Relaxed structures from a DFT study of the reaction Al(C2H5)3* → Al(C2H5)2* + C2H5* on Al-terminated RuAl(100) precovered with 4.7 C2H5 per nm²

They can include metastable forms and reference structures, such as a clean host or a free molecule. Learned potentials proposed many of the starting structures, and made any amorphous part.

A slab (Al48C10H25Ru36), relaxed in rev-vdW-DF2 with the first 48 atoms held:
119
Lattice="10.7907 0 0 -4.1503 9.9606 0 0 0 27.5" pbc="T T F"
Al 0 0 6
Al 4.15 0.83 6
Al 8.3 1.66 6
Al 1.66 2.49 6
Al 5.81 3.32 6
Al -0.83 4.15 6
Al 3.32 4.98 6
Al 7.471 5.81 6
Al 0.83 6.64 6
Al 4.98 7.471 6
Al -1.66 8.3 6
Al 2.49 9.131 6
Ru 2.075 0.415 7.496
Ru 6.225 1.245 7.496
Ru -0.415 2.075 7.496
Ru 3.735 2.905 7.496
Ru 7.886 3.735 7.496
Ru 1.245 4.565 7.496
Ru 5.395 5.395 7.496
Ru -1.245 6.225 7.496
Ru 2.905 7.056 7.496
Ru 7.055 7.886 7.496
Ru 0.415 8.716 7.496
Ru 4.565 9.546 7.496
Al 0 0 8.993
Al 4.15 0.83 8.993
Al 8.3 1.66 8.993
Al 1.66 2.49 8.993
Al 5.81 3.32 8.993
Al -0.83 4.15 8.993
Al 3.32 4.98 8.993
Al 7.471 5.81 8.993
Al 0.83 6.64 8.993
Al 4.98 7.471 8.993
Al -1.66 8.3 8.993
Al 2.49 9.131 8.993
Ru 2.075 0.415 10.489
Ru 6.225 1.245 10.489
Ru -0.415 2.075 10.489
Ru 3.735 2.905 10.489
Ru 7.886 3.735 10.489
Ru 1.245 4.565 10.489
Ru 5.395 5.395 10.489
Ru -1.245 6.225 10.489
Ru 2.905 7.056 10.489
Ru 7.055 7.886 10.489
Ru 0.415 8.716 10.489
Ru 4.565 9.546 10.489
Al 0.014 -0.001 11.963
Al 4.157 0.832 11.999
Al 8.294 1.669 11.973
Al 1.679 2.509 11.997
Al 5.786 3.318 12.004
Al -0.834 4.152 11.973
Al 3.335 4.961 11.999
Al 7.473 5.808 11.982
Al 0.83 6.628 11.992
Al 4.963 7.45 11.971
Al -1.663 8.319 11.968
Al 2.489 9.138 11.972
Ru 2.105 0.472 13.536
Ru 6.204 1.272 13.534
Ru -0.389 2.071 13.491
Ru 7.845 3.767 13.526
Ru 1.247 4.561 13.538
Ru -1.245 6.24 13.499
Ru 2.867 7.044 13.528
Ru 7.047 7.864 13.484
Ru 0.418 8.701 13.502
Ru 4.569 9.542 13.501
Ru 3.737 2.854 13.603
Ru 5.441 5.372 13.552
Al 8.306 1.682 14.745
Al -0.855 4.151 14.746
Al -1.667 8.33 14.745
Al -4.123 9.943 14.747
Al 3.342 4.963 14.788
Al 4.963 7.446 14.764
Al 2.483 9.145 14.773
Al 4.18 0.775 15.092
Al 1.637 2.512 15.109
Al 5.807 3.317 15.111
Al 7.513 5.863 15.074
Al 0.786 6.626 15.061
H -1.73 7.957 16.921
H 1.769 8.835 16.889
C 4.372 0.425 17.084
C 1.368 2.439 17.115
C 6.077 3.342 17.108
C 7.729 6.202 17.069
C 0.781 6.441 17.075
H -0.567 3.494 17.247
H 2.633 5.285 17.177
H -0.703 1.732 17.327
H 7.078 3.772 17.276
H 0.09 5.609 17.305
H -3.428 8.353 17.302
H 6.552 0.472 17.382
H 6.162 2.299 17.446
H -0.608 9.724 17.392
H 1.787 1.481 17.474
H 8.469 5.476 17.455
C -2.636 7.605 17.478
C 1.547 9.746 17.495
C -0.064 2.581 17.634
H 1.993 3.221 17.58
H 4.882 5.102 17.642
H 6.785 5.965 17.581
H 2.841 6.989 17.603
H 0.337 7.323 17.565
H 4.221 1.358 17.65
C 2.143 6.138 17.69
H 4.066 3.559 17.931
C 5.045 4.063 17.974
H -2.331 7.686 18.537
H 1.568 9.378 18.537
H -0.122 2.651 18.734
H 2.1 5.853 18.757
H 5.334 4.111 19.039
